Relaxed structures from a DFT study of one Li atom on free-standing monolayer 1H-TaS2 with one S vacancy in the upper face

They can include metastable forms and reference structures, such as a clean host or a free molecule. Learned potentials proposed many of the starting structures, and made any amorphous part.

A slab (LiS31Ta16), relaxed in rev-vdW-DF2:
48
Lattice="13.3021 0 0 -6.6511 11.52 0 0 0 17" pbc="T T F"
S -1.683 2.933 6.237
S 1.672 2.938 6.214
S -4.954 8.602 6.212
S 4.943 8.603 6.214
S -3.276 11.509 6.213
S 3.27 11.511 6.237
S 6.649 0.005 6.317
S 5.005 2.901 6.255
S 8.285 2.897 6.283
S 6.642 5.735 6.255
S 0.001 5.75 6.274
S 3.325 5.761 6.317
S 9.972 5.759 6.317
S -1.667 8.643 6.273
S 1.672 8.644 6.274
S -6.646 11.517 6.89
Ta 4.966 1.019 7.841
Ta 8.321 1.001 7.845
Ta 1.916 1.107 7.773
Ta 11.405 1.096 7.772
Ta 0.009 3.842 7.828
Ta 3.354 3.798 7.843
Ta 6.635 3.849 7.842
Ta 9.945 3.814 7.845
Ta -1.631 6.73 7.846
Ta 5.039 6.716 7.843
Ta 8.252 6.71 7.841
Ta 6.651 9.307 7.773
Ta -3.323 9.599 7.819
Ta 0.007 9.567 7.846
Ta 3.328 9.592 7.828
Ta 1.636 6.736 7.851
S 6.645 0.004 9.382
S -1.623 2.881 9.432
S 1.638 2.875 9.417
S 4.992 2.895 9.433
S 8.269 2.907 9.446
S 0.002 5.74 9.416
S 6.641 5.749 9.433
S 3.326 5.76 9.38
S 9.97 5.764 9.382
S 1.681 8.648 9.416
S -4.984 8.666 9.409
S -1.683 8.652 9.408
S 4.98 8.665 9.417
S -3.346 11.504 9.409
S 3.345 11.485 9.431
Li 9.938 1.942 10.788

A slab (LiS31Ta16), relaxed in rev-vdW-DF2:
48
Lattice="13.3021 0 0 -6.6511 11.52 0 0 0 17" pbc="T T F"
S 3.414 0.01 6.174
S 9.956 0.02 6.19
S -1.651 2.95 6.181
S 5.045 2.92 6.219
S 8.323 2.919 6.224
S 1.712 2.954 6.173
S 0.031 5.769 6.228
S 6.684 5.755 6.222
S -4.922 8.622 6.178
S 4.99 8.623 6.188
S -1.637 8.66 6.231
S 1.702 8.661 6.248
S 6.683 0.033 6.274
S -3.299 5.779 6.281
S 3.37 5.775 6.277
S 0.04 0.032 6.833
Ta 1.955 1.125 7.736
Ta 11.445 1.127 7.74
Ta 6.704 9.354 7.734
Ta 4.998 1.038 7.805
Ta 8.358 1.033 7.806
Ta 0.038 3.85 7.781
Ta 3.39 3.807 7.806
Ta 9.973 3.815 7.813
Ta 6.682 3.86 7.809
Ta -1.598 6.749 7.806
Ta 1.678 6.732 7.799
Ta 5.077 6.732 7.805
Ta 8.29 6.732 7.811
Ta -3.287 9.628 7.782
Ta 0.025 9.608 7.797
Ta 3.367 9.63 7.763
S 6.681 0.027 9.343
S -3.294 5.782 9.343
S 3.364 5.777 9.343
S 3.342 0.004 9.374
S 10.023 0.016 9.385
S -1.601 2.895 9.374
S 1.668 2.892 9.376
S 5.033 2.911 9.397
S 8.328 2.912 9.398
S 0.036 5.752 9.369
S 6.681 5.763 9.399
S -4.946 8.693 9.372
S -1.648 8.672 9.366
S 1.699 8.66 9.368
S 5.023 8.685 9.383
Li 3.307 9.593 10.827

A slab (LiS31Ta16), relaxed in rev-vdW-DF2:
48
Lattice="13.3021 0 0 -6.6511 11.52 0 0 0 17" pbc="T T F"
Li 11.716 0.916 6.248
S -1.673 2.918 7.542
S 1.67 2.93 7.519
S 5.008 2.895 7.547
S 6.648 5.736 7.547
S -4.956 8.609 7.517
S 4.949 8.609 7.519
S -3.282 11.508 7.517
S 3.288 11.511 7.542
S 6.656 0.008 7.61
S 8.298 2.89 7.555
S 0.006 5.745 7.575
S 3.333 5.756 7.609
S 9.973 5.753 7.61
S -1.664 8.641 7.574
S 1.679 8.643 7.575
S 13.284 0.011 8.205
Ta 4.968 1.016 9.137
Ta 1.92 1.101 9.096
Ta 0.011 3.838 9.139
Ta 3.352 3.79 9.136
Ta 6.652 3.84 9.13
Ta -1.637 6.723 9.147
Ta 1.642 6.732 9.147
Ta 5.045 6.723 9.136
Ta 8.256 6.71 9.137
Ta 6.658 9.307 9.095
Ta -3.324 9.599 9.122
Ta 0.01 9.577 9.147
Ta 3.333 9.592 9.139
Ta 8.335 1.013 9.152
Ta 11.386 1.107 9.204
Ta 9.942 3.796 9.152
S 6.644 0.007 10.677
S 1.644 2.88 10.724
S 5.005 2.893 10.719
S 8.291 2.894 10.725
S 0.004 5.742 10.713
S 6.648 5.74 10.719
S 3.335 5.755 10.67
S 9.968 5.764 10.677
S -1.678 8.649 10.703
S 1.681 8.646 10.713
S -4.975 8.657 10.715
S 4.98 8.657 10.723
S -3.333 11.5 10.715
S -1.643 2.915 10.752
S 3.306 11.486 10.751

A slab (LiS31Ta16), relaxed in rev-vdW-DF2:
48
Lattice="13.3021 0 0 -6.6511 11.52 0 0 0 17" pbc="T T F"
Li 5.175 10.675 6.346
S 9.898 0.002 7.418
S -1.68 2.923 7.438
S 1.668 2.921 7.448
S -4.961 8.611 7.442
S 4.948 8.582 7.42
S 6.638 0.009 7.527
S 4.998 2.892 7.469
S 8.281 2.897 7.466
S -0.002 5.744 7.49
S 3.327 5.749 7.53
S 6.645 5.731 7.465
S 9.966 5.758 7.522
S -1.675 8.644 7.494
S 1.664 8.639 7.487
S -3.288 11.508 7.451
S 0.003 0.007 8.154
Ta 1.928 1.109 9.043
Ta 11.38 1.121 9.037
Ta -0.006 3.827 9.048
Ta 6.665 9.299 9.042
Ta 3.312 9.599 9.041
Ta 4.961 1.018 9.063
Ta 8.325 1.016 9.058
Ta 3.352 3.787 9.065
Ta 6.639 3.838 9.051
Ta 9.935 3.793 9.053
Ta -1.643 6.722 9.061
Ta 1.639 6.726 9.064
Ta 5.043 6.712 9.059
Ta 8.252 6.71 9.054
Ta -3.327 9.598 9.051
Ta 0.002 9.578 9.062
S 6.646 0.007 10.593
S -1.653 2.888 10.646
S 5.002 2.894 10.649
S 8.289 2.893 10.639
S -0.005 5.737 10.626
S 6.645 5.739 10.64
S 3.329 5.757 10.593
S 9.963 5.756 10.589
S -4.975 8.649 10.648
S -1.679 8.643 10.624
S 1.679 8.649 10.622
S 4.959 8.657 10.629
S 3.318 11.497 10.627
S 1.632 2.89 10.654
S -3.328 11.495 10.652

A slab (LiS31Ta16), relaxed in rev-vdW-DF2:
48
Lattice="13.3021 0 0 -6.6511 11.52 0 0 0 17" pbc="T T F"
S 1.637 2.893 6.343
S 5.006 2.897 6.347
S -4.97 8.653 6.348
S -3.324 11.498 6.345
S 6.651 0.01 6.403
S -1.647 2.891 6.351
S 8.294 2.895 6.357
S 0 5.74 6.37
S 6.649 5.742 6.356
S 3.334 5.761 6.403
S 9.968 5.759 6.407
S -1.674 8.646 6.373
S 1.684 8.652 6.375
S 4.964 8.661 6.367
S 3.323 11.5 6.37
Ta 4.966 1.021 7.932
Ta 8.33 1.018 7.938
Ta -0.001 3.831 7.949
Ta 3.356 3.79 7.931
Ta 6.644 3.841 7.944
Ta 9.94 3.796 7.943
Ta -1.638 6.725 7.936
Ta 1.644 6.729 7.932
Ta 5.048 6.716 7.937
Ta 8.257 6.713 7.942
Ta -3.322 9.601 7.946
Ta 0.007 9.582 7.934
Ta 1.933 1.113 7.955
Ta 11.385 1.124 7.96
Ta 6.67 9.302 7.954
Ta 3.317 9.602 7.956
S 0.008 0.009 8.844
S 6.643 0.012 9.469
S 1.673 2.925 9.549
S 5.003 2.896 9.527
S 8.286 2.9 9.529
S 0.003 5.747 9.506
S 6.649 5.734 9.53
S 3.332 5.753 9.467
S 9.97 5.761 9.473
S -1.67 8.647 9.502
S 1.669 8.642 9.51
S -3.282 11.511 9.546
S 9.902 0.006 9.579
S -1.675 2.927 9.559
S -4.956 8.614 9.555
S 4.953 8.585 9.577
Li 5.173 10.675 10.657

A slab (S31Ta16), relaxed in rev-vdW-DF2:
47
Lattice="13.3021 0 0 -6.6511 11.52 0 0 0 17" pbc="T T F"
S 3.407 0.008 6.891
S 9.959 0.01 6.901
S -1.647 2.949 6.9
S 5.042 2.918 6.928
S 8.318 2.917 6.927
S 1.708 2.951 6.891
S 0.032 5.77 6.948
S 6.679 5.753 6.927
S -4.92 8.623 6.891
S 4.983 8.623 6.891
S -1.636 8.663 6.946
S 1.704 8.666 6.949
S 6.685 0.025 6.99
S -3.297 5.778 6.989
S 3.358 5.78 6.99
S 0.032 0.022 7.612
Ta 5.003 1.038 8.516
Ta 8.365 1.044 8.519
Ta 1.96 1.129 8.458
Ta 11.412 1.132 8.473
Ta 3.396 3.815 8.518
Ta 9.964 3.813 8.519
Ta 0.037 3.852 8.5
Ta 6.681 3.863 8.517
Ta 5.079 6.729 8.518
Ta 8.288 6.725 8.515
Ta -1.605 6.752 8.521
Ta 1.67 6.754 8.523
Ta 6.688 9.319 8.456
Ta -3.289 9.618 8.498
Ta 0.034 9.592 8.521
Ta 3.368 9.621 8.501
S -3.297 5.78 10.05
S 3.346 0.001 10.088
S 6.683 0.025 10.05
S 10.015 0 10.093
S -1.611 2.906 10.094
S 1.672 2.898 10.092
S 5.036 2.913 10.107
S 8.323 2.914 10.109
S 0.031 5.756 10.085
S 3.358 5.78 10.053
S 6.68 5.762 10.108
S -4.946 8.681 10.086
S -1.649 8.67 10.084
S 1.716 8.673 10.084
S 5.012 8.681 10.09
